Relaxed structures: P63/mmc MoTe2(0001) on P63/mmc GaS(0001)

1 cell of MoTe2(0001) on 1 of GaS(0001), with [2-1-10] along [11-20]; the film is strained by +0.9% and +0.9% in the plane and −0.6% along its normal. The learned potential PET-MAD placed the film on the substrate, for up to three pairs of terminations. DFT then relaxed up to 6 Å on each side of the interface, with the rest of the substrate held and the rest of the film rigid, and the same atoms of each slab alone.

The interface (6 Ga, 4 Mo, 6 S and 8 Te atoms), relaxed in r2SCAN+rVV10:
24
Lattice="3.5784 0 0 -1.7892 3.099 0 0 0 61.44" pbc="T T F"
S 0 2.069 6.733
Ga 1.789 1.036 7.814
Ga 1.791 1.032 10.259
S 0 2.066 11.335
S 1.789 1.033 14.487
Ga 0 2.066 15.56
Ga 0 2.066 17.997
S 1.789 1.033 19.071
S 0 2.066 22.222
Ga 1.789 1.033 23.292
Ga 1.788 1.028 25.725
S -0.002 2.061 26.796
Te 1.764 0.99 30.126
Mo 1.764 3.056 31.902
Te 1.763 0.99 33.684
Te 1.749 3.043 37.151
Mo 1.749 0.977 38.935
Te 1.749 3.043 40.72
Te 1.749 0.977 44.228
Mo 1.749 3.043 46.012
Te 1.749 0.977 47.796
Te 1.745 3.046 51.178
Mo 1.743 0.979 52.96
Te 1.745 3.045 54.741

The strained slab of P63/mmc MoTe2(0001) alone (4 Mo and 8 Te atoms), relaxed in r2SCAN+rVV10:
12
Lattice="3.5784 0 0 -1.7892 3.099 0 0 0 38.4" pbc="T T F"
Te 1.743 0.966 6.889
Mo 1.742 3.033 8.669
Te 1.743 0.966 10.452
Te 1.734 3.033 13.921
Mo 1.734 0.967 15.705
Te 1.734 3.033 17.49
Te 1.734 0.967 20.997
Mo 1.734 3.033 22.782
Te 1.734 0.967 24.566
Te 1.73 3.035 27.948
Mo 1.728 0.969 29.73
Te 1.73 3.034 31.511
